Relaxed structures: Cmcm HfSi2(021) on Fm-3m Cu(110)

3 cells of HfSi2(021) on 10 of Cu(110), with [1-12] along [3-32]; the film is strained by +1.2% and +0.0% in the plane and −0.1% along its normal. The learned potential PET-MAD placed the film on the substrate, for up to three pairs of terminations. DFT then relaxed up to 6 Å on each side of the interface, with the rest of the substrate held and the rest of the film rigid, and the same atoms of each slab alone.

The interface (100 Cu, 24 Hf and 48 Si atoms), relaxed in r2SCAN+rVV10:
172
Lattice="-7.5718 3.5694 0 -2.5239 -10.7081 0 0 0 38.4" pbc="T T F"
Cu -3.782 -8.925 7.016
Cu -8.83 -5.356 7.016
Cu -6.306 -5.356 7.016
Cu -3.782 -5.356 7.016
Cu -8.83 -1.787 7.016
Cu -6.306 -1.787 7.016
Cu -3.782 -1.787 7.016
Cu -1.258 -1.787 7.016
Cu -6.306 1.783 7.016
Cu -3.782 1.783 7.016
Cu -7.568 -7.141 8.152
Cu -5.044 -7.141 8.152
Cu -2.52 -7.141 8.152
Cu -7.568 -3.571 8.152
Cu -5.044 -3.571 8.152
Cu -2.52 -3.571 8.152
Cu -7.568 -0.002 8.152
Cu -5.044 -0.002 8.152
Cu -2.52 -0.002 8.152
Cu -7.568 3.568 8.152
Cu -6.305 -8.923 9.449
Cu -3.781 -8.923 9.449
Cu -8.829 -5.354 9.449
Cu -6.305 -5.354 9.449
Cu -3.781 -5.354 9.449
Cu -8.829 -1.784 9.449
Cu -6.305 -1.785 9.449
Cu -3.781 -1.784 9.449
Cu -1.257 -1.784 9.449
Cu -6.305 1.785 9.449
Cu -7.57 -7.139 10.684
Cu -5.046 -7.139 10.684
Cu -2.523 -7.139 10.684
Cu -7.57 -3.57 10.684
Cu -5.046 -3.57 10.684
Cu -2.523 -3.57 10.684
Cu -7.57 0 10.684
Cu -5.046 0 10.684
Cu -2.523 0 10.684
Cu -7.57 3.569 10.684
Cu -3.786 -8.924 11.922
Cu -8.834 -5.354 11.922
Cu -6.31 -5.354 11.922
Cu -3.786 -5.354 11.922
Cu -1.262 -5.354 11.922
Cu -6.31 -1.785 11.922
Cu -3.786 -1.785 11.922
Cu -1.262 -1.785 11.922
Cu -6.31 1.785 11.922
Cu -3.786 1.785 11.922
Cu -2.518 0.006 13.144
Cu -2.528 -10.696 13.187
Cu -7.583 -7.123 13.182
Cu -5.048 -7.119 13.173
Cu -2.517 -7.126 13.196
Cu -7.571 -3.565 13.198
Cu -5.06 -3.587 13.177
Cu -2.521 -3.601 13.182
Cu -7.569 -0.022 13.205
Cu -5.057 -0.005 13.166
Cu -6.316 -8.904 14.379
Cu -3.777 -8.894 14.427
Cu -3.795 -1.818 14.37
Cu -1.261 -1.813 14.404
Cu -6.329 1.798 14.436
Cu -6.323 -5.357 14.459
Cu -3.789 -5.369 14.459
Cu -8.829 -5.319 14.464
Cu -8.828 -1.795 14.501
Cu -6.321 -1.808 14.471
Cu -5.102 0.004 15.62
Cu -2.537 -0.009 15.566
Cu -5.039 -7.153 15.685
Cu -10.079 -7.09 15.679
Cu -7.586 -7.121 15.697
Cu -5.067 -3.62 15.685
Cu -2.537 -3.612 15.707
Cu -2.494 -7.108 15.75
Cu -7.582 -3.556 15.763
Cu -7.592 -0.025 15.762
Cu -3.872 -1.768 16.785
Cu -1.219 -1.719 16.834
Cu -3.852 1.728 16.813
Cu -3.768 -8.957 16.933
Cu -6.367 1.791 16.938
Cu -6.297 -5.434 17.022
Cu -8.847 -5.345 17.049
Cu -6.34 -1.771 17.037
Cu -3.738 -5.427 17.061
Cu -1.248 -5.192 17.3
Cu -2.533 -0.097 17.992
Cu -5.003 -3.672 18.134
Cu -2.49 -3.208 18.133
Cu -5.086 0.015 18.114
Cu -5.178 -7.456 18.165
Cu -7.696 -7.191 18.188
Cu -7.511 -3.561 18.202
Cu -2.503 -7.151 18.259
Cu -0.094 0.022 18.28
Cu -7.595 0.29 18.478
Si -4.912 -5.654 19.347
Si -4.131 -1.952 19.272
Si -3.524 1.416 19.325
Si -8.501 -5.152 19.641
Si -7.624 -1.68 19.7
Si -6.619 2.089 19.754
Hf -2.672 -4.475 20.412
Hf -3.59 -8.115 20.468
Hf -1.813 -0.945 20.462
Hf -6.164 -3.7 20.749
Hf -6.955 -7.228 20.777
Hf -5.361 -0.123 20.795
Si -9.664 -6.697 21.31
Si -8.865 -3.154 21.299
Si -7.985 0.442 21.286
Si -3.789 -2.353 21.629
Si -2.963 1.169 21.646
Si -4.582 -5.926 21.678
Si -6.727 -5.44 22.677
Si -5.898 -1.905 22.671
Si -5.056 1.696 22.678
Si -2.499 -8.301 22.985
Si -1.654 -4.731 22.966
Si -0.798 -1.157 22.982
Hf -5.136 -7.702 23.669
Hf -4.294 -4.121 23.673
Hf -3.455 -0.567 23.674
Hf -7.806 -3.346 23.943
Hf -6.952 0.218 23.944
Hf -8.633 -6.908 23.955
Si -3.713 -9.908 24.591
Si -2.879 -6.33 24.593
Si -2.027 -2.765 24.584
Si -6.173 -5.586 24.974
Si -5.332 -2.016 24.974
Si -4.49 1.553 24.974
Si -8.335 -5.109 25.904
Si -7.493 -1.54 25.904
Si -6.652 2.03 25.904
Si -4.073 -7.928 26.255
Si -3.231 -4.358 26.255
Si -2.39 -0.789 26.255
Hf -6.724 -7.342 26.913
Hf -5.883 -3.773 26.913
Hf -5.042 -0.203 26.913
Hf -2.649 -10.131 27.181
Hf -1.807 -6.562 27.181
Hf -0.966 -2.992 27.181
Si -4.443 -5.969 27.825
Si -3.602 -2.4 27.825
Si -2.76 1.169 27.825
Si -7.725 -5.236 28.248
Si -6.883 -1.667 28.248
Si -6.042 1.902 28.248
Si -2.317 -8.329 29.164
Si -1.476 -4.76 29.164
Si -0.634 -1.19 29.164
Si -5.734 -7.557 29.559
Si -4.892 -3.988 29.559
Si -4.051 -0.418 29.559
Hf -8.415 -6.965 30.206
Hf -7.574 -3.396 30.206
Hf -6.733 0.174 30.206
Hf -4.266 -9.768 30.375
Hf -3.424 -6.198 30.375
Hf -2.583 -2.629 30.375
Si -6.002 -5.614 31.043
Si -5.16 -2.045 31.043
Si -4.319 1.525 31.043
Si -2.14 -8.367 31.484
Si -1.299 -4.798 31.484
Si -0.457 -1.229 31.484

The strained slab of Cmcm HfSi2(021) alone (24 Hf and 48 Si atoms), relaxed in r2SCAN+rVV10:
72
Lattice="-7.5718 3.5694 0 -2.5239 -10.7081 0 0 0 25.6" pbc="T T F"
Si -4.839 -5.891 6.747
Si -3.998 -2.321 6.747
Si -3.157 1.248 6.747
Si -8.545 -5.074 7.13
Si -7.703 -1.505 7.13
Si -6.862 2.064 7.13
Hf -3.543 -8.057 7.86
Hf -2.702 -4.487 7.86
Hf -1.86 -0.918 7.86
Hf -6.962 -7.317 8.016
Hf -6.121 -3.748 8.016
Hf -5.28 -0.178 8.016
Si -9.636 -6.721 8.643
Si -8.795 -3.152 8.643
Si -7.953 0.417 8.643
Si -4.681 -5.933 9.06
Si -3.839 -2.363 9.06
Si -2.998 1.206 9.06
Si -6.82 -5.463 9.973
Si -5.979 -1.894 9.973
Si -5.138 1.675 9.973
Si -2.499 -8.291 10.382
Si -1.658 -4.721 10.382
Si -0.817 -1.152 10.382
Hf -5.144 -7.702 11.038
Hf -4.303 -4.133 11.038
Hf -3.461 -0.563 11.038
Hf -8.642 -6.933 11.331
Hf -7.801 -3.363 11.331
Hf -6.959 0.206 11.331
Si -3.708 -9.911 11.957
Si -2.867 -6.341 11.957
Si -2.026 -2.772 11.957
Si -6.185 -5.593 12.338
Si -5.343 -2.024 12.338
Si -4.502 1.545 12.338
Si -8.347 -5.117 13.268
Si -7.505 -1.547 13.268
Si -6.664 2.022 13.268
Si -4.085 -7.935 13.619
Si -3.243 -4.366 13.619
Si -2.402 -0.796 13.619
Hf -6.736 -7.349 14.277
Hf -5.895 -3.78 14.277
Hf -5.053 -0.211 14.277
Hf -2.66 -10.139 14.545
Hf -1.819 -6.569 14.545
Hf -0.978 -3 14.545
Si -4.455 -5.977 15.189
Si -3.613 -2.407 15.189
Si -2.772 1.162 15.189
Si -7.737 -5.244 15.612
Si -6.895 -1.674 15.612
Si -6.054 1.895 15.612
Si -2.329 -8.337 16.528
Si -1.487 -4.767 16.528
Si -0.646 -1.198 16.528
Si -5.745 -7.565 16.923
Si -4.904 -3.995 16.923
Si -4.063 -0.426 16.923
Hf -8.427 -6.972 17.57
Hf -7.586 -3.403 17.57
Hf -6.744 0.166 17.57
Hf -4.277 -9.775 17.739
Hf -3.436 -6.206 17.739
Hf -2.595 -2.636 17.739
Si -6.013 -5.621 18.407
Si -5.172 -2.052 18.407
Si -4.331 1.517 18.407
Si -2.152 -8.375 18.848
Si -1.31 -4.806 18.848
Si -0.469 -1.236 18.848
